Relaxed structures: CdTe/Zn0.125Mg0.875Te on Zn0.0625Mg0.9375Te(001)

Each layer is strained to the substrate's lattice, and an alloy is one quasirandom cell.

Bulk CdTe, strained in its (001) plane (CdTe), relaxed in r2SCAN+rVV10:
{"group": "I-4m2", "cell": {"a": 4.546, "c": 6.661}, "sites": [["Cd", "2d", 0, 0.5, 0.75], ["Te", "2b", 0, 0, 0.5]]}

Bulk Zn0.125Mg0.875Te, strained in its (001) plane (14 Mg, 16 Te and 2 Zn atoms), relaxed in r2SCAN+rVV10:
32
Lattice="9.092 0 0 0 9.092 0 0 0 12.7401" pbc="T T T"
Mg 4.548 0.009 0.817
Zn 9.068 0.024 0.833
Mg 4.553 4.532 0.816
Mg 9.089 4.537 0.819
Te 2.19 0.011 2.324
Te 6.89 0.068 2.387
Te 6.822 4.458 2.447
Te 2.276 4.554 2.394
Zn 6.847 2.247 3.943
Mg 2.267 2.269 3.961
Mg 2.247 6.847 3.957
Mg 6.822 6.818 3.954
Te 4.64 2.252 5.473
Te 9.018 2.28 5.498
Te 4.539 6.815 5.545
Te 9.082 6.83 5.568
Mg 4.549 0.004 7.136
Mg 9.065 0.025 7.143
Mg 4.574 4.518 7.139
Mg 9.09 4.545 7.139
Te 2.264 0.018 8.736
Te 2.276 4.548 8.759
Te 6.84 4.536 8.783
Te 6.809 9.079 8.762
Mg 6.849 2.246 10.378
Mg 2.271 2.27 10.378
Mg 2.245 6.847 10.379
Mg 6.83 6.82 10.386
Te 4.557 2.27 11.948
Te 0.011 2.195 12.021
Te 4.545 6.817 11.968
Te 9.078 6.907 12.049

A superlattice of the two layers (24 Cd, 20 Mg, 48 Te and 4 Zn atoms), relaxed in r2SCAN:
96
Lattice="9.092 0 0 0 9.092 0 0 0 39.0918" pbc="T T T"
Cd 4.567 0.022 0.798
Cd 9.076 0.022 0.817
Cd 4.567 4.519 0.764
Cd 9.075 4.519 0.808
Te 2.287 4.526 2.443
Te 2.281 0.015 2.459
Te 6.816 0.004 2.499
Te 6.809 4.541 2.484
Cd 2.279 6.813 4.115
Cd 2.277 2.275 4.15
Cd 6.817 2.277 4.166
Cd 6.818 6.815 4.155
Te 0.006 2.274 5.826
Te 4.542 2.273 5.832
Te 0.013 6.818 5.81
Te 4.537 6.819 5.816
Cd 0.004 4.55 7.496
Cd 4.544 4.551 7.498
Cd 0.004 9.088 7.497
Cd 4.544 9.088 7.499
Te 2.274 0 9.176
Te 6.819 0 9.171
Te 2.274 4.547 9.172
Te 6.819 4.548 9.167
Cd 2.277 2.277 10.848
Cd 6.815 2.277 10.847
Cd 2.277 6.817 10.847
Cd 6.815 6.817 10.845
Te 0 2.28 12.518
Te 4.545 2.285 12.533
Te 0 6.815 12.512
Te 4.545 6.809 12.527
Cd 0.002 4.551 14.197
Cd 4.54 4.55 14.23
Cd 0.003 9.091 14.18
Cd 4.541 9.09 14.189
Te 6.822 9.088 15.847
Te 2.253 4.559 15.903
Te 6.834 4.553 15.888
Te 2.267 9.081 15.861
Cd 2.244 2.254 17.54
Cd 6.844 2.255 17.532
Cd 2.241 6.841 17.585
Cd 6.844 6.84 17.551
Te 4.547 2.274 19.172
Te 4.56 6.82 19.214
Te 9.086 2.189 19.255
Te 9.07 6.912 19.299
Mg 4.557 0.02 20.776
Zn 9.066 0.027 20.815
Mg 4.564 4.527 20.782
Mg 9.075 4.531 20.782
Te 2.199 0.005 22.289
Te 2.273 4.546 22.349
Te 6.884 0.071 22.359
Te 6.821 4.464 22.418
Mg 2.262 2.262 23.925
Zn 6.841 2.253 23.916
Mg 2.256 6.835 23.92
Mg 6.833 6.823 23.925
Te 4.628 2.261 25.443
Te 9.018 2.273 25.469
Te -0.001 6.818 25.537
Te 4.544 6.82 25.511
Mg 4.559 0.011 27.098
Mg 9.073 0.016 27.107
Mg 4.564 4.524 27.105
Mg 9.078 4.53 27.114
Te 2.272 0.008 28.695
Te 2.268 4.542 28.722
Te 6.826 4.546 28.748
Te 6.815 9.089 28.723
Mg 2.257 2.26 30.33
Mg 6.835 2.256 30.338
Mg 2.252 6.838 30.339
Mg 6.831 6.832 30.347
Te 4.544 2.275 31.907
Te 4.548 6.819 31.933
Te 0 2.202 31.972
Te 9.081 6.9 32.001
Mg 4.554 0.016 33.518
Zn 9.071 0.023 33.524
Mg 4.561 4.532 33.524
Mg 9.079 4.535 33.52
Te 2.193 0.004 35.021
Te 6.893 0.069 35.082
Te 2.272 4.548 35.093
Te 6.823 4.469 35.153
Zn 6.846 2.248 36.641
Mg 2.261 2.256 36.658
Mg 2.253 6.841 36.657
Mg 6.838 6.83 36.656
Te 4.636 2.252 38.147
Te 9.015 2.266 38.189
Te 4.547 6.834 38.223
Te 9.09 6.821 38.266
